Relaxed structures: Sr2ZnO3

In Sr2ZnO3, one Zn atom in 8 was replaced by Cd or Hg. All runs used one cell of 48 atoms, in which the atoms and the lattice relaxed.

Sr2ZnO3 (Pnma), relaxed in HSE06:
{"group": "Pnma", "cell": {"a": 7.242, "b": 3.479, "c": 13.941}, "sites": [["O", "4c", 0.0247, 0.75, 0.3995], ["O", "4c", 0.1392, 0.25, 0.0706], ["O", "4c", 0.1618, 0.75, 0.766], ["Sr", "4c", 0.0942, 0.75, 0.2185], ["Sr", "4c", 0.2159, 0.75, 0.9506], ["Zn", "4c", 0.1097, 0.75, 0.6238]]}

Sr2ZnO3 (Pnma), relaxed in r2SCAN+D3(BJ):
{"group": "Pnma", "cell": {"a": 7.194, "b": 3.471, "c": 13.837}, "sites": [["O", "4c", 0.0202, 0.25, 0.4005], ["O", "4c", 0.1362, 0.75, 0.0711], ["O", "4c", 0.1659, 0.25, 0.7669], ["Sr", "4c", 0.0911, 0.25, 0.2172], ["Sr", "4c", 0.2193, 0.25, 0.951], ["Zn", "4c", 0.1118, 0.25, 0.6243]]}

Cd substituting for Zn in Sr2ZnO3 (Pnma), 1 in 8, relaxed in HSE06:
48
Lattice="0 -6.9669 0 7.3089 0 -0.023 -0.0444 3.4834 13.9569" pbc="T T T"
Sr 1.494 -6.096 0.673
Sr 1.497 -2.613 0.73
O 6.397 -6.096 0.868
O 6.227 -2.613 0.958
O 3.271 -4.239 1.402
O 3.271 -0.987 1.402
Cd 4.377 -6.096 1.568
Zn 4.397 -2.613 1.686
Sr 6.589 -4.349 3.075
Sr 6.589 -0.876 3.075
O 1.139 -6.096 3.296
O 1.103 -2.613 3.316
O 4.798 -2.613 3.692
O 4.828 0.871 3.768
Sr 2.916 -4.345 3.932
Sr 2.916 -0.88 3.932
Zn 0.765 -2.613 5.297
Zn 0.772 0.871 5.283
O 7.098 -4.354 5.585
O 7.098 -0.871 5.585
O 2.608 -2.613 5.997
O 2.6 0.871 6.009
Sr 5.197 -2.613 6.27
Sr 5.208 0.871 6.278
Sr 2.072 -4.353 7.675
Sr 2.072 -0.872 7.675
O 4.67 -4.346 7.954
O 4.67 -0.879 7.954
O 0.186 -2.613 8.383
O 0.178 0.871 8.386
Zn 6.504 -4.35 8.67
Zn 6.504 -0.875 8.67
Sr 4.345 -2.613 10.02
Sr 4.349 0.871 10.004
O 2.491 -4.348 10.246
O 2.491 -0.878 10.246
O 6.135 -0.874 10.656
O 6.135 2.615 10.656
Sr 0.711 -2.613 10.885
Sr 0.713 0.871 10.879
Zn 2.852 -0.856 12.251
Zn 2.852 2.597 12.251
O 3.873 0.871 12.501
O 3.842 -2.613 12.596
O 1.004 -0.857 12.926
O 1.004 2.599 12.926
Sr 5.771 -0.849 13.164
Sr 5.771 2.591 13.164

Cd substituting for Zn in Sr2ZnO3 (Pnma), 1 in 8, relaxed in PBEsol:
48
Lattice="0 -6.934 0 7.2512 0 -0.0231 -0.0446 3.467 13.8285" pbc="T T T"
Sr 1.503 -6.067 0.661
Sr 1.49 -2.6 0.717
O 6.369 -6.067 0.867
O 6.198 -2.6 0.955
O 3.248 -4.215 1.375
O 3.248 -0.985 1.375
Cd 4.351 -6.067 1.559
Zn 4.372 -2.6 1.671
Sr 6.55 -4.33 3.037
Sr 6.55 -0.871 3.037
O 1.151 -6.067 3.252
O 1.114 -2.6 3.272
O 4.779 -2.6 3.669
O 4.812 0.867 3.751
Sr 2.907 -4.324 3.904
Sr 2.907 -0.876 3.904
Zn 0.769 -2.6 5.246
Zn 0.777 0.867 5.231
O 7.051 -4.334 5.548
O 7.051 -0.866 5.548
O 2.609 -2.6 5.937
O 2.602 0.867 5.949
Sr 5.172 -2.6 6.216
Sr 5.185 0.867 6.23
Sr 2.041 -4.333 7.598
Sr 2.041 -0.868 7.598
O 4.611 -4.324 7.885
O 4.611 -0.876 7.885
O 0.177 -2.6 8.289
O 0.166 0.867 8.291
Zn 6.442 -4.329 8.59
Zn 6.442 -0.872 8.59
Sr 4.297 -2.6 9.92
Sr 4.302 0.867 9.904
O 2.452 -4.328 10.14
O 2.452 -0.873 10.14
O 6.068 -0.87 10.569
O 6.068 2.603 10.569
Sr 0.692 -2.6 10.792
Sr 0.693 0.867 10.784
Zn 2.819 -0.85 12.138
Zn 2.819 2.584 12.138
O 3.836 0.867 12.398
O 3.803 -2.6 12.494
O 0.974 -0.853 12.803
O 0.974 2.587 12.803
Sr 5.708 -0.846 13.051
Sr 5.708 2.58 13.051

Cd substituting for Zn in Sr2ZnO3 (Pnma), 1 in 8, relaxed in r2SCAN:
48
Lattice="0 -6.9814 0 7.2919 0 -0.0242 -0.0466 3.4907 13.9317" pbc="T T T"
Sr 1.517 -6.109 0.661
Sr 1.511 -2.618 0.719
O 6.399 -6.109 0.874
O 6.227 -2.618 0.964
O 3.29 -4.24 1.39
O 3.29 -0.996 1.39
Cd 4.376 -6.109 1.578
Zn 4.403 -2.618 1.694
Sr 6.593 -4.359 3.052
Sr 6.593 -0.877 3.052
O 1.164 -6.109 3.278
O 1.125 -2.618 3.299
O 4.812 -2.618 3.693
O 4.845 0.873 3.775
Sr 2.93 -4.353 3.939
Sr 2.93 -0.883 3.939
Zn 0.78 -2.618 5.272
Zn 0.788 0.873 5.257
O 7.119 -4.364 5.58
O 7.119 -0.872 5.58
O 2.617 -2.618 5.979
O 2.61 0.873 5.991
Sr 5.212 -2.618 6.267
Sr 5.225 0.873 6.28
Sr 2.04 -4.362 7.649
Sr 2.04 -0.874 7.649
O 4.642 -4.354 7.946
O 4.642 -0.882 7.946
O 0.149 -2.618 8.36
O 0.139 0.873 8.363
Zn 6.47 -4.358 8.666
Zn 6.47 -0.878 8.666
Sr 4.313 -2.618 9.989
Sr 4.317 0.873 9.972
O 2.459 -4.357 10.219
O 2.459 -0.879 10.219
O 6.095 -0.875 10.645
O 6.095 2.621 10.645
Sr 0.688 -2.618 10.877
Sr 0.69 0.873 10.869
Zn 2.826 -0.857 12.218
Zn 2.826 2.602 12.218
O 3.83 0.873 12.482
O 3.798 -2.618 12.582
O 0.983 -0.859 12.896
O 0.983 2.605 12.896
Sr 5.729 -0.85 13.151
Sr 5.729 2.596 13.151

Cd substituting for Zn in Sr2ZnO3 (Pnma), 1 in 8, relaxed in r2SCAN+D3(BJ):
48
Lattice="0 -6.9506 0 7.2651 0 -0.0237 -0.0458 3.4753 13.8482" pbc="T T T"
Sr 1.512 -6.082 0.663
Sr 1.497 -2.606 0.718
O 6.381 -6.082 0.873
O 6.208 -2.606 0.96
O 3.272 -4.222 1.373
O 3.272 -0.991 1.373
Cd 4.358 -6.082 1.56
Zn 4.383 -2.606 1.677
Sr 6.569 -4.341 3.029
Sr 6.569 -0.872 3.029
O 1.162 -6.082 3.256
O 1.123 -2.606 3.278
O 4.796 -2.606 3.671
O 4.828 0.869 3.752
Sr 2.92 -4.335 3.918
Sr 2.92 -0.878 3.918
Zn 0.775 -2.606 5.248
Zn 0.782 0.869 5.233
O 7.087 -4.345 5.554
O 7.087 -0.868 5.554
O 2.613 -2.606 5.942
O 2.606 0.869 5.954
Sr 5.189 -2.606 6.223
Sr 5.202 0.869 6.238
Sr 2.037 -4.343 7.61
Sr 2.037 -0.87 7.61
O 4.62 -4.334 7.899
O 4.62 -0.879 7.899
O 0.155 -2.606 8.301
O 0.144 0.869 8.304
Zn 6.45 -4.339 8.606
Zn 6.45 -0.874 8.606
Sr 4.298 -2.606 9.927
Sr 4.303 0.869 9.909
O 2.45 -4.338 10.158
O 2.45 -0.875 10.158
O 6.072 -0.872 10.581
O 6.072 2.609 10.581
Sr 0.686 -2.606 10.816
Sr 0.688 0.869 10.807
Zn 2.819 -0.852 12.154
Zn 2.819 2.59 12.154
O 3.822 0.869 12.417
O 3.788 -2.606 12.518
O 0.975 -0.855 12.819
O 0.975 2.593 12.819
Sr 5.71 -0.847 13.07
Sr 5.71 2.585 13.07

Hg substituting for Zn in Sr2ZnO3 (Pnma), 1 in 8, relaxed in HSE06:
48
Lattice="0 -6.9713 0 7.3103 0 -0.0212 -0.041 3.4857 14.0011" pbc="T T T"
Sr 1.526 -6.1 0.663
Sr 1.472 -2.614 0.724
O 6.445 -6.1 0.853
O 6.217 -2.614 0.953
O 3.24 -4.219 1.414
O 3.24 -1.009 1.414
Hg 4.4 -6.1 1.579
Zn 4.401 -2.614 1.698
Sr 6.599 -4.353 3.104
Sr 6.599 -0.875 3.104
O 1.139 -6.1 3.321
O 1.1 -2.614 3.335
O 4.8 -2.614 3.698
Sr 2.92 -4.352 3.949
Sr 2.92 -0.877 3.949
O 4.857 0.871 3.853
Zn 0.772 -2.614 5.319
Zn 0.774 0.871 5.307
O 7.108 -4.353 5.614
O 7.108 -0.875 5.614
O 2.615 -2.614 6.015
O 2.599 0.871 6.038
Sr 5.199 -2.614 6.294
Sr 5.222 0.871 6.325
Sr 2.071 -4.356 7.697
Sr 2.071 -0.873 7.697
O 4.673 -4.343 7.986
O 4.673 -0.886 7.986
O 0.19 -2.614 8.414
O 0.168 0.871 8.411
Zn 6.506 -4.348 8.704
Zn 6.506 -0.88 8.704
Sr 4.343 -2.614 10.045
Sr 4.351 0.871 10.031
O 2.487 -4.356 10.268
O 2.487 -0.872 10.268
O 6.137 -0.875 10.69
O 6.137 2.618 10.69
Sr 0.713 -2.614 10.916
Sr 0.709 0.871 10.904
Zn 2.85 -0.851 12.269
Zn 2.85 2.594 12.269
O 3.879 0.871 12.528
O 3.837 -2.614 12.591
O 1.008 -0.855 12.959
O 1.008 2.598 12.959
Sr 5.77 -0.852 13.198
Sr 5.77 2.595 13.198

Hg substituting for Zn in Sr2ZnO3 (Pnma), 1 in 8, relaxed in PBEsol:
48
Lattice="0 -6.9387 0 7.2546 0 -0.0213 -0.0411 3.4694 13.8695" pbc="T T T"
Sr 1.537 -6.071 0.649
Sr 1.462 -2.602 0.711
O 6.426 -6.071 0.851
O 6.188 -2.602 0.95
O 3.213 -4.192 1.386
O 3.213 -1.012 1.386
Hg 4.377 -6.071 1.57
Zn 4.374 -2.602 1.682
Sr 6.562 -4.334 3.063
Sr 6.562 -0.87 3.063
O 1.152 -6.071 3.275
O 1.112 -2.602 3.29
O 4.783 -2.602 3.675
O 4.846 0.867 3.837
Sr 2.912 -4.331 3.92
Sr 2.912 -0.873 3.92
Zn 0.776 -2.602 5.266
Zn 0.78 0.867 5.253
O 7.064 -4.333 5.575
O 7.064 -0.871 5.575
O 2.617 -2.602 5.954
O 2.603 0.867 5.976
Sr 5.175 -2.602 6.237
Sr 5.202 0.867 6.278
Sr 2.041 -4.335 7.618
Sr 2.041 -0.869 7.618
O 4.615 -4.32 7.915
O 4.615 -0.884 7.915
O 0.181 -2.602 8.319
O 0.155 0.867 8.315
Zn 6.446 -4.326 8.623
Zn 6.446 -0.878 8.623
Sr 4.296 -2.602 9.942
Sr 4.305 0.867 9.929
O 2.449 -4.336 10.159
O 2.449 -0.868 10.159
O 6.071 -0.872 10.601
O 6.071 2.607 10.601
Sr 0.695 -2.602 10.821
Sr 0.689 0.867 10.806
Zn 2.818 -0.844 12.154
Zn 2.818 2.579 12.154
O 3.845 0.867 12.423
O 3.796 -2.602 12.49
O 0.978 -0.851 12.831
O 0.978 2.585 12.831
Sr 5.709 -0.85 13.082
Sr 5.709 2.585 13.082

Hg substituting for Zn in Sr2ZnO3 (Pnma), 1 in 8, relaxed in r2SCAN:
48
Lattice="0 -6.9859 0 7.2962 0 -0.0217 -0.0419 3.4929 13.9738" pbc="T T T"
Sr 1.553 -6.113 0.648
Sr 1.482 -2.62 0.711
O 6.458 -6.113 0.859
O 6.218 -2.62 0.959
O 3.255 -4.216 1.401
O 3.255 -1.024 1.401
Hg 4.401 -6.113 1.591
Zn 4.407 -2.62 1.706
Sr 6.607 -4.364 3.08
Sr 6.607 -0.876 3.08
O 1.165 -6.113 3.302
O 1.123 -2.62 3.318
O 4.817 -2.62 3.698
O 4.881 0.873 3.866
Sr 2.936 -4.36 3.956
Sr 2.936 -0.879 3.956
Zn 0.788 -2.62 5.293
Zn 0.791 0.873 5.281
O 7.133 -4.363 5.608
O 7.133 -0.877 5.608
O 2.627 -2.62 5.996
O 2.611 0.873 6.018
Sr 5.217 -2.62 6.289
Sr 5.243 0.873 6.33
Sr 2.041 -4.365 7.67
Sr 2.041 -0.875 7.67
O 4.647 -4.35 7.977
O 4.647 -0.889 7.977
O 0.154 -2.62 8.39
O 0.129 0.873 8.387
Zn 6.475 -4.356 8.7
Zn 6.475 -0.884 8.7
Sr 4.313 -2.62 10.013
Sr 4.322 0.873 9.998
O 2.457 -4.366 10.24
O 2.457 -0.874 10.24
O 6.099 -0.878 10.678
O 6.099 2.624 10.678
Sr 0.692 -2.62 10.908
Sr 0.686 0.873 10.893
Zn 2.827 -0.85 12.235
Zn 2.827 2.597 12.235
O 3.84 0.873 12.509
O 3.792 -2.62 12.576
O 0.988 -0.856 12.926
O 0.988 2.603 12.926
Sr 5.73 -0.855 13.184
Sr 5.73 2.602 13.184

Hg substituting for Zn in Sr2ZnO3 (Pnma), 1 in 8, relaxed in r2SCAN+D3(BJ):
48
Lattice="0 -6.9548 0 7.2685 0 -0.0206 -0.0398 3.4774 13.8918" pbc="T T T"
Sr 1.548 -6.085 0.65
Sr 1.469 -2.608 0.711
O 6.439 -6.085 0.861
O 6.199 -2.608 0.957
O 3.239 -4.197 1.383
O 3.239 -1.019 1.383
Hg 4.384 -6.085 1.578
Zn 4.387 -2.608 1.69
Sr 6.584 -4.345 3.057
Sr 6.584 -0.871 3.057
O 1.165 -6.085 3.28
O 1.122 -2.608 3.297
O 4.8 -2.608 3.678
O 4.866 0.869 3.845
Sr 2.926 -4.341 3.936
Sr 2.926 -0.875 3.936
Zn 0.784 -2.608 5.27
Zn 0.787 0.869 5.256
O 7.102 -4.344 5.583
O 7.102 -0.873 5.583
O 2.623 -2.608 5.96
O 2.609 0.869 5.982
Sr 5.195 -2.608 6.245
Sr 5.221 0.869 6.29
Sr 2.039 -4.345 7.632
Sr 2.039 -0.871 7.632
O 4.625 -4.33 7.931
O 4.625 -0.886 7.931
O 0.161 -2.608 8.333
O 0.134 0.869 8.33
Zn 6.455 -4.336 8.642
Zn 6.455 -0.881 8.642
Sr 4.307 0.869 9.937
Sr 4.297 -2.608 9.952
O 2.447 -4.347 10.18
O 2.447 -0.869 10.18
O 6.076 -0.874 10.616
O 6.076 2.613 10.616
Sr 0.689 -2.608 10.848
Sr 0.684 0.869 10.832
Zn 2.82 -0.846 12.172
Zn 2.82 2.584 12.172
O 3.831 0.869 12.445
O 3.782 -2.608 12.511
O 0.98 -0.853 12.849
O 0.98 2.591 12.849
Sr 5.711 -0.852 13.106
Sr 5.711 2.591 13.106
